Relaxed structures from a DFT study of the etch step (*N)2(*NH)Si(OH) + HF(g) → (*N)(*NH)SiF(OH) + *NH (HF breaking the Si-N back bond (to *N)) on β-Si3N4(0001) with 6.0 NH2 and 6.0 NH per nm²

They can include metastable forms, forms that only their symmetry keeps from distorting, and reference structures, such as a clean host or a free molecule. Many lattices were held, and may come from another functional. Learned potentials proposed many of the starting structures, and made any amorphous part.

A slab (1 F, 45 H, 68 N, 1 O and 45 Si atoms), relaxed in r2SCAN+rVV10 with the first 60 atoms held:
160
Lattice="13.1581 0 0 -6.5791 11.3953 0 0 0 22.5" pbc="T T F"
H 10.907 0.976 6
H 6.859 1.361 6
H 1.971 1.461 6
H 4.328 4.775 6
H 0.28 5.159 6
H 8.55 5.26 6
H -2.251 8.573 6
H 6.859 8.958 6
H 1.971 9.058 6
H 4.546 1.866 6.36
H -0.657 2.727 6.36
H 9.269 3.005 6.359
H -2.033 5.664 6.36
H 5.922 6.525 6.36
H 2.689 6.803 6.359
H 4.546 9.463 6.36
H -0.657 10.323 6.36
H -3.89 10.602 6.359
N 8.772 0 7.197
Si 10.487 0.212 7.197
Si 7.731 1.379 7.197
Si 1.52 2.207 7.197
N -0.203 2.392 7.197
N 4.609 2.426 7.197
N 8.752 2.779 7.197
N 2.193 3.798 7.197
Si 3.908 4.011 7.197
Si 1.152 5.177 7.197
Si 8.099 6.006 7.197
N -1.97 6.225 7.197
N 6.376 6.191 7.197
N 2.173 6.577 7.197
N -4.386 7.597 7.197
Si -2.672 7.809 7.197
Si 7.731 8.975 7.197
Si 1.52 9.804 7.197
N -0.203 9.989 7.197
N 4.609 10.023 7.197
N -4.406 10.375 7.197
N 4.386 0 8.649
N 10.985 1.02 8.649
N 1.97 1.372 8.649
N 6.783 1.406 8.649
Si 5.059 1.591 8.649
Si -1.152 2.42 8.649
Si 9.251 3.586 8.649
N -2.193 3.799 8.649
N 4.406 4.818 8.649
N 0.203 5.205 8.649
N 8.549 5.171 8.649
Si -1.52 5.389 8.649
Si 5.427 6.218 8.649
Si 2.672 7.384 8.649
N 4.386 7.597 8.649
N -2.173 8.617 8.649
N 1.97 8.969 8.649
N 6.782 9.003 8.649
Si 5.059 9.188 8.649
Si -1.152 10.017 8.649
Si -3.908 11.183 8.649
N 8.769 0.014 10.131
Si 10.492 0.211 10.107
Si 7.735 1.405 10.106
Si 1.507 2.216 10.078
N -0.218 2.399 10.101
N 4.635 2.427 10.092
N 8.774 2.797 10.103
Si 3.911 4.002 10.111
Si 1.158 5.198 10.114
Si 8.082 5.988 10.108
N -1.962 6.205 10.095
N 6.352 6.157 10.104
N 2.182 6.598 10.095
N 8.769 7.577 10.13
Si -2.67 7.793 10.1
Si 7.74 8.967 10.097
Si 1.512 9.818 10.095
N -0.213 9.981 10.092
N 4.62 10.02 10.092
N -4.378 10.346 10.076
N 2.188 3.806 10.161
N 2.091 1.322 11.385
Si 2.702 7.436 11.528
N 1.974 8.993 11.544
N 6.803 9.014 11.548
Si -3.866 11.144 11.522
N 10.987 1.012 11.562
N 6.784 1.445 11.563
Si 5.061 1.583 11.552
Si -1.126 2.391 11.593
Si 9.272 3.593 11.573
N 4.355 4.802 11.592
N 8.549 5.165 11.562
N 0.216 5.26 11.588
Si -1.513 5.393 11.564
Si 5.406 6.193 11.568
N 4.412 7.611 11.629
N -2.172 8.599 11.553
Si 5.09 9.202 11.552
Si -1.139 9.985 11.562
N -2.15 3.787 11.698
N -2.156 11.372 11.665
H 2.468 1.941 12.091
H 0.297 1.15 12.679
N -0.073 2.076 12.926
N 4.417 2.44 12.905
N 8.758 2.726 12.95
N 6.421 6.205 12.941
N -2.065 6.257 12.923
N 2.246 6.586 12.924
N -0.137 9.979 12.944
N 4.58 10.075 12.932
N -4.445 10.358 12.921
Si 10.473 0.245 13.036
Si 7.719 1.37 13.019
Si 8.119 6.011 13.018
Si -2.704 7.844 13.02
Si 7.715 8.98 13.024
Si 1.56 9.806 13.019
Si 3.8 4.034 13.062
Si 1.124 5.335 13.056
N 8.765 0.007 13.177
N 8.755 7.61 13.177
N 2.071 3.917 13.391
H 4.116 1.793 13.627
H 9.523 2.644 13.625
H -2.49 5.626 13.606
H 3.01 6.526 13.597
H 6.085 6.886 13.624
H 4.216 9.439 13.642
H -0.492 10.649 13.627
H -3.84 10.504 13.723
Si 1.089 2.663 14.037
H -0.629 6.199 14.343
N 6.683 1.314 14.402
F 2.056 1.445 14.417
N 4.351 4.9 14.445
N 8.687 5.186 14.425
N -2.236 8.709 14.432
N 6.719 8.903 14.432
N 2.14 8.997 14.431
N 10.84 1.148 14.452
H 6.043 2.088 14.531
H 8.403 4.224 14.549
H 5.341 5.085 14.533
N 0.122 5.527 14.468
H 1.831 8.05 14.592
H -1.259 8.914 14.579
H 6.108 9.69 14.605
H 11.759 1.515 14.652
H 10.338 0.888 15.289
H 7.148 1.088 15.271
H 3.925 4.641 15.324
H 8.618 5.712 15.286
H 0.69 5.776 15.274
H -2.703 8.44 15.286
H 7.231 8.661 15.272
H 2.096 9.551 15.277
H -0.071 3.866 15.372
O 0.39 3.008 15.468

A slab (1 F, 45 H, 68 N, 1 O and 45 Si atoms), relaxed in r2SCAN+rVV10 with the first 60 atoms held:
160
Lattice="13.1581 0 0 -6.5791 11.3953 0 0 0 22.5" pbc="T T F"
H 10.907 0.976 6
H 6.859 1.361 6
H 1.971 1.461 6
H 4.328 4.775 6
H 0.28 5.159 6
H 8.55 5.26 6
H -2.251 8.573 6
H 6.859 8.958 6
H 1.971 9.058 6
H 4.546 1.866 6.36
H -0.657 2.727 6.36
H 9.269 3.005 6.359
H -2.033 5.664 6.36
H 5.922 6.525 6.36
H 2.689 6.803 6.359
H 4.546 9.463 6.36
H -0.657 10.323 6.36
H -3.89 10.602 6.359
N 8.772 0 7.197
Si 10.487 0.212 7.197
Si 7.731 1.379 7.197
Si 1.52 2.207 7.197
N -0.203 2.392 7.197
N 4.609 2.426 7.197
N 8.752 2.779 7.197
N 2.193 3.798 7.197
Si 3.908 4.011 7.197
Si 1.152 5.177 7.197
Si 8.099 6.006 7.197
N -1.97 6.225 7.197
N 6.376 6.191 7.197
N 2.173 6.577 7.197
N -4.386 7.597 7.197
Si -2.672 7.809 7.197
Si 7.731 8.975 7.197
Si 1.52 9.804 7.197
N -0.203 9.989 7.197
N 4.609 10.023 7.197
N -4.406 10.375 7.197
N 4.386 0 8.649
N 10.985 1.02 8.649
N 1.97 1.372 8.649
N 6.783 1.406 8.649
Si 5.059 1.591 8.649
Si -1.152 2.42 8.649
Si 9.251 3.586 8.649
N -2.193 3.799 8.649
N 4.406 4.818 8.649
N 0.203 5.205 8.649
N 8.549 5.171 8.649
Si -1.52 5.389 8.649
Si 5.427 6.218 8.649
Si 2.672 7.384 8.649
N 4.386 7.597 8.649
N -2.173 8.617 8.649
N 1.97 8.969 8.649
N 6.782 9.003 8.649
Si 5.059 9.188 8.649
Si -1.152 10.017 8.649
Si -3.908 11.183 8.649
N 8.772 0.014 10.137
Si 10.496 0.212 10.111
Si 7.73 1.4 10.106
Si 1.508 2.212 10.095
N -0.218 2.416 10.11
N 4.6 2.412 10.091
N 8.762 2.793 10.097
N 2.186 3.804 10.146
Si 3.904 4.002 10.107
Si 1.155 5.196 10.113
Si 8.078 5.991 10.105
N -1.964 6.211 10.09
N 6.351 6.165 10.1
N 2.179 6.597 10.094
N 8.77 7.573 10.129
Si -2.671 7.797 10.099
Si 7.747 8.965 10.092
Si 1.509 9.816 10.096
N -0.215 9.989 10.092
N 4.62 10.021 10.092
N -4.347 10.32 10.067
N 1.919 1.276 11.456
Si 2.691 7.43 11.532
N 1.963 8.992 11.547
N 6.805 9.01 11.543
Si 5.093 9.188 11.544
Si -3.888 11.148 11.524
N 11 1.013 11.578
N 6.777 1.451 11.56
Si 5.048 1.594 11.558
Si -1.141 2.423 11.577
Si 9.251 3.602 11.556
N -2.187 3.801 11.65
N 4.369 4.797 11.579
N 8.527 5.167 11.56
N 0.209 5.258 11.579
Si -1.519 5.395 11.555
Si 5.404 6.192 11.562
N 4.403 7.605 11.623
N -2.17 8.599 11.553
Si -1.158 10 11.552
N -2.183 11.389 11.637
H 1.112 1.175 12.067
N 4.452 2.437 12.926
N 8.758 2.723 12.939
N 6.415 6.21 12.936
N -2.064 6.251 12.924
N 2.23 6.58 12.925
N -0.154 10.008 12.934
N 4.575 10.047 12.929
N -4.442 10.339 12.916
Si 10.468 0.207 13.024
Si 7.711 1.371 13.017
N -0.219 2.362 13.046
Si 3.821 4.023 13.045
Si 1.12 5.307 13.048
Si 8.109 6.011 13.016
Si -2.7 7.839 13.02
Si 7.716 8.969 13.019
Si 1.539 9.81 13.015
N 8.761 0.011 13.169
N 8.758 7.601 13.18
N 2.105 3.912 13.348
H 3.976 1.782 13.538
H -2.492 5.617 13.602
H 3.004 6.494 13.585
H 6.073 6.883 13.624
H 4.18 9.41 13.622
H -0.502 10.678 13.621
H -0.98 2.3 13.734
H 9.484 2.743 13.65
H -3.838 10.494 13.718
Si 1.167 2.658 14.007
F 2.104 1.397 14.317
N 6.689 1.311 14.402
N 4.347 4.918 14.427
N 8.666 5.176 14.427
H -0.627 6.13 14.364
N -2.231 8.707 14.43
N 6.717 8.883 14.427
N 2.115 9 14.426
N 10.905 1.025 14.5
H 5.966 2.015 14.487
H 5.338 5.086 14.538
N 0.137 5.47 14.478
H 8.307 4.243 14.58
H 1.832 8.04 14.564
H -1.251 8.913 14.568
H 6.075 9.647 14.585
H 11.815 0.863 14.913
H 10.2 0.945 15.22
H 7.128 1.106 15.288
H 3.912 4.638 15.297
H 0.715 5.745 15.268
H 8.619 5.726 15.276
H -2.682 8.422 15.289
H 7.228 8.663 15.272
H 2.053 9.538 15.28
O 0.584 2.92 15.52
H 0.07 3.747 15.487

A slab (1 F, 45 H, 68 N, 1 O and 45 Si atoms), relaxed in r2SCAN+rVV10 with the first 60 atoms held:
160
Lattice="13.1581 0 0 -6.5791 11.3953 0 0 0 22.5" pbc="T T F"
H 10.907 0.976 6
H 6.859 1.361 6
H 1.971 1.461 6
H 4.328 4.775 6
H 0.28 5.159 6
H 8.55 5.26 6
H -2.251 8.573 6
H 6.859 8.958 6
H 1.971 9.058 6
H 4.546 1.866 6.36
H -0.657 2.727 6.36
H 9.269 3.005 6.359
H -2.033 5.664 6.36
H 5.922 6.525 6.36
H 2.689 6.803 6.359
H 4.546 9.463 6.36
H -0.657 10.323 6.36
H -3.89 10.602 6.359
N 8.772 0 7.197
Si 10.487 0.212 7.197
Si 7.731 1.379 7.197
Si 1.52 2.207 7.197
N -0.203 2.392 7.197
N 4.609 2.426 7.197
N 8.752 2.779 7.197
N 2.193 3.798 7.197
Si 3.908 4.011 7.197
Si 1.152 5.177 7.197
Si 8.099 6.006 7.197
N -1.97 6.225 7.197
N 6.376 6.191 7.197
N 2.173 6.577 7.197
N -4.386 7.597 7.197
Si -2.672 7.809 7.197
Si 7.731 8.975 7.197
Si 1.52 9.804 7.197
N -0.203 9.989 7.197
N 4.609 10.023 7.197
N -4.406 10.375 7.197
N 4.386 0 8.649
N 10.985 1.02 8.649
N 1.97 1.372 8.649
N 6.783 1.406 8.649
Si 5.059 1.591 8.649
Si -1.152 2.42 8.649
Si 9.251 3.586 8.649
N -2.193 3.799 8.649
N 4.406 4.818 8.649
N 0.203 5.205 8.649
N 8.549 5.171 8.649
Si -1.52 5.389 8.649
Si 5.427 6.218 8.649
Si 2.672 7.384 8.649
N 4.386 7.597 8.649
N -2.173 8.617 8.649
N 1.97 8.969 8.649
N 6.782 9.003 8.649
Si 5.059 9.188 8.649
Si -1.152 10.017 8.649
Si -3.908 11.183 8.649
N 8.773 0.013 10.134
Si 10.495 0.211 10.109
Si 7.733 1.399 10.104
Si 1.507 2.213 10.095
N -0.22 2.41 10.113
N 4.599 2.412 10.091
N 8.764 2.793 10.097
N 2.187 3.8 10.146
Si 3.904 4.003 10.107
Si 1.154 5.194 10.117
Si 8.078 5.992 10.105
N -1.96 6.211 10.092
N 6.351 6.167 10.1
N 2.18 6.594 10.09
N 8.769 7.574 10.129
Si -2.67 7.795 10.098
Si 7.746 8.965 10.092
Si 1.509 9.816 10.096
N -0.216 9.992 10.091
N 4.621 10.021 10.092
N -4.352 10.325 10.069
N 1.895 1.274 11.472
Si 2.685 7.426 11.529
N 1.964 8.993 11.544
N 6.801 9.011 11.543
Si 5.088 9.185 11.544
Si -3.885 11.149 11.527
N 4.395 0.003 11.64
N 10.999 1.01 11.577
N 6.781 1.446 11.558
Si 5.056 1.6 11.557
Si -1.15 2.424 11.575
Si 9.251 3.603 11.557
N 4.368 4.8 11.576
N 0.217 5.247 11.582
N 8.526 5.166 11.56
Si -1.506 5.397 11.56
Si 5.402 6.193 11.562
N 4.399 7.604 11.624
N -2.176 8.606 11.55
Si -1.161 10.003 11.551
N -2.187 3.803 11.656
H 1.031 1.067 11.971
N 4.474 2.454 12.922
N 8.758 2.718 12.937
N 6.415 6.207 12.935
N -2.062 6.26 12.919
N 2.207 6.58 12.909
N -0.159 10.005 12.931
N 4.571 10.044 12.932
N -4.44 10.333 12.915
Si 10.464 0.204 13.023
Si 7.712 1.365 13.016
N -0.228 2.353 13.048
Si 3.826 4.033 13.047
Si 8.109 6.009 13.016
Si -2.702 7.842 13.017
Si 7.713 8.965 13.018
Si 1.533 9.799 13.016
Si 1.113 5.303 13.082
N 8.758 0.002 13.172
N 8.756 7.601 13.181
N 2.11 3.898 13.346
H 4.037 1.795 13.559
H -2.468 5.628 13.609
H 2.929 6.578 13.626
H 6.068 6.872 13.628
H 4.171 9.403 13.619
H -0.512 10.661 13.628
H 9.482 2.738 13.65
H -3.822 10.468 13.709
H -0.976 2.338 13.751
Si 1.205 2.597 13.926
F 2.188 1.369 14.27
N 6.693 1.312 14.405
N 4.345 4.917 14.431
N 8.664 5.174 14.428
H -0.596 6.123 14.445
N -2.239 8.715 14.431
N 6.715 8.883 14.427
N 2.09 8.983 14.432
N 10.895 1.028 14.498
H 6 2.043 14.507
N 0.224 5.536 14.521
H 8.303 4.242 14.58
H 5.327 5.093 14.582
H 1.739 8.051 14.615
H -1.253 8.882 14.577
H 6.064 9.64 14.582
H 11.813 0.884 14.901
H 0.069 4.758 15.148
H 10.198 0.923 15.223
H 7.14 1.09 15.284
H 3.83 4.77 15.286
H 8.614 5.725 15.276
H -2.686 8.397 15.281
H 7.223 8.661 15.273
H 2.061 9.55 15.27
O 0.56 2.809 15.452
H 1.17 2.599 16.163

A slab (1 F, 45 H, 68 N, 1 O and 45 Si atoms), relaxed in r2SCAN+rVV10 with the first 60 atoms held:
160
Lattice="13.1581 0 0 -6.5791 11.3953 0 0 0 22.5" pbc="T T F"
H 10.907 0.976 6
H 6.859 1.361 6
H 1.971 1.461 6
H 4.328 4.775 6
H 0.28 5.159 6
H 8.55 5.26 6
H -2.251 8.573 6
H 6.859 8.958 6
H 1.971 9.058 6
H 4.546 1.866 6.36
H -0.657 2.727 6.36
H 9.268 3.005 6.359
H -2.033 5.664 6.36
H 5.922 6.525 6.36
H 2.69 6.803 6.359
H 4.546 9.463 6.36
H -0.657 10.323 6.36
H -3.89 10.602 6.359
N 8.772 0 7.197
Si 10.487 0.212 7.197
Si 7.731 1.378 7.197
Si 1.52 2.207 7.197
N -0.203 2.392 7.197
N 4.609 2.426 7.197
N 8.752 2.779 7.197
N 2.193 3.798 7.197
Si 3.908 4.011 7.197
Si 1.152 5.177 7.197
Si 8.099 6.006 7.197
N -1.97 6.225 7.197
N 6.376 6.19 7.197
N 2.173 6.577 7.197
N -4.386 7.597 7.197
Si -2.672 7.809 7.197
Si 7.731 8.975 7.197
Si 1.52 9.804 7.197
N -0.203 9.989 7.197
N 4.609 10.023 7.197
N -4.406 10.375 7.197
N 4.386 0 8.649
N 10.985 1.02 8.649
N 1.97 1.372 8.649
N 6.782 1.406 8.649
Si 5.059 1.591 8.649
Si -1.152 2.42 8.649
Si 9.251 3.586 8.649
N -2.193 3.798 8.649
N 4.406 4.818 8.649
N 0.203 5.205 8.649
N 8.549 5.171 8.649
Si -1.52 5.39 8.649
Si 5.427 6.218 8.649
Si 2.672 7.384 8.649
N 4.386 7.597 8.649
N -2.173 8.617 8.649
N 1.97 8.969 8.649
N 6.782 9.003 8.649
Si 5.059 9.188 8.649
Si -1.152 10.017 8.649
Si -3.908 11.183 8.649
N 8.776 0.009 10.137
Si 10.5 0.209 10.113
Si 7.736 1.395 10.102
Si 1.511 2.215 10.084
N -0.212 2.397 10.106
N 4.63 2.422 10.093
N 8.763 2.791 10.094
Si 3.912 4.001 10.109
Si 1.157 5.197 10.112
Si 8.081 5.995 10.105
N -1.963 6.208 10.091
N 6.353 6.164 10.101
N 2.182 6.595 10.093
N 8.771 7.583 10.129
Si -2.667 7.793 10.101
Si 7.74 8.972 10.098
Si 1.509 9.813 10.098
N -0.216 9.988 10.095
N 4.623 10.016 10.095
N -4.393 10.364 10.084
N 2.191 3.806 10.154
N 2.03 1.344 11.439
Si 5.068 1.579 11.549
Si 2.692 7.423 11.534
N 1.965 8.985 11.548
N 6.803 8.999 11.55
Si 5.092 9.185 11.549
Si -3.9 11.163 11.541
N 11.007 1.004 11.578
N 6.79 1.435 11.56
Si -1.123 2.403 11.582
Si 9.259 3.596 11.552
N -2.18 3.788 11.639
N 4.371 4.797 11.585
N 8.533 5.164 11.557
N 0.212 5.252 11.576
Si -1.517 5.383 11.553
Si 5.408 6.192 11.565
N 4.404 7.6 11.629
N -2.166 8.591 11.556
Si -1.156 9.992 11.561
N -2.179 11.381 11.659
H 2.508 1.971 12.076
N 4.456 2.438 12.908
N 8.762 2.72 12.935
N -2.058 6.239 12.925
N 6.417 6.201 12.942
N 2.232 6.559 12.921
N -0.147 9.996 12.94
N 4.575 10.043 12.934
N -4.424 10.319 12.92
Si 10.481 0.209 13.031
Si 7.724 1.364 13.015
Si 1.125 5.28 13.043
Si 8.113 6.001 13.017
Si -2.698 7.828 13.021
Si 7.721 8.962 13.023
Si 1.547 9.804 13.017
N -0.253 2.424 13.074
Si 3.835 4.029 13.056
N 8.77 0.003 13.176
N 8.761 7.591 13.182
N 2.115 3.879 13.341
H 4.14 1.791 13.625
H 9.5 2.709 13.637
H -2.497 5.607 13.598
H 2.996 6.499 13.593
H 6.084 6.887 13.623
H 4.186 9.405 13.629
H -0.504 10.655 13.631
H -1.018 2.568 13.739
H -3.816 10.465 13.719
Si 1.154 2.628 14.009
F 2.1 1.367 14.28
N 6.704 1.318 14.408
N 4.36 4.896 14.449
N 8.674 5.166 14.425
H -0.622 6.094 14.356
N -2.225 8.691 14.435
N 6.719 8.875 14.429
N 2.12 8.985 14.427
N 10.885 1.044 14.501
H 6.061 2.086 14.547
N 0.152 5.446 14.481
H 8.339 4.224 14.571
H 5.345 5.095 14.554
H 1.818 8.032 14.569
H -1.244 8.881 14.578
H 6.089 9.65 14.588
H 11.832 1.013 14.858
H 10.237 0.84 15.252
H 7.159 1.065 15.275
H 3.923 4.625 15.319
H 8.623 5.71 15.277
H 0.732 5.755 15.256
H -2.683 8.403 15.289
H 7.233 8.657 15.274
H 2.069 9.525 15.281
O 0.619 2.898 15.539
H 0.127 3.738 15.524
